Relaxed crystal structures

Na4NpO5 (I4/m), relaxed in r2SCAN:
{"group": "I4/m", "cell": {"a": 7.466, "c": 4.615}, "sites": [["Na", "8h", 0.1973, 0.4025, 0], ["Np", "2a", 0, 0, 0], ["O", "2b", 0, 0, 0.5], ["O", "8h", 0.0783, 0.7436, 0]]}

Li4UO5 (I4/m), no spin, relaxed in r2SCAN:
{"group": "I4/m", "cell": {"a": 6.689, "c": 4.44}, "sites": [["Li", "8h", 0.1854, 0.4191, 0], ["U", "2a", 0, 0, 0], ["O", "2b", 0, 0, 0.5], ["O", "8h", 0.0868, 0.7112, 0]]}

Li4MoO5 (I4/m), relaxed in r2SCAN:
{"group": "I4/m", "cell": {"a": 6.532, "c": 4.035}, "sites": [["Li", "8h", 0.1891, 0.4022, 0], ["Mo", "2a", 0, 0, 0], ["O", "2b", 0, 0, 0.5], ["O", "8h", 0.0866, 0.7251, 0]]}

Na4WO5 (I4/m), no spin, relaxed in r2SCAN:
{"group": "I4/m", "cell": {"a": 7.607, "c": 4.214}, "sites": [["Na", "8h", 0.1974, 0.3812, 0], ["W", "2a", 0, 0, 0], ["O", "2b", 0, 0, 0.5], ["O", "8h", 0.0689, 0.761, 0]]}

Mg4ZnO5 (I4/m), no spin, relaxed in r2SCAN:
{"group": "I4/m", "cell": {"a": 6.671, "c": 4.214}, "sites": [["Mg", "8h", 0.2002, 0.3982, 0], ["Zn", "2a", 0, 0, 0], ["O", "2b", 0, 0, 0.5], ["O", "8h", 0.1024, 0.6961, 0]]}

Li4RuO5 (I4/m), relaxed in r2SCAN:
{"group": "I4/m", "cell": {"a": 6.492, "c": 3.999}, "sites": [["Li", "8h", 0.1934, 0.4031, 0], ["Ru", "2a", 0, 0, 0], ["O", "2b", 0, 0, 0.5], ["O", "8h", 0.0882, 0.7237, 0]]}

CaYb4O5 (I4/m), no spin, relaxed in r2SCAN:
{"group": "I4/m", "cell": {"a": 7.557, "c": 4.777}, "sites": [["Yb", "8h", 0.2002, 0.3998, 0], ["Ca", "2a", 0, 0, 0], ["O", "2b", 0, 0, 0.5], ["O", "8h", 0.1012, 0.6979, 0]]}
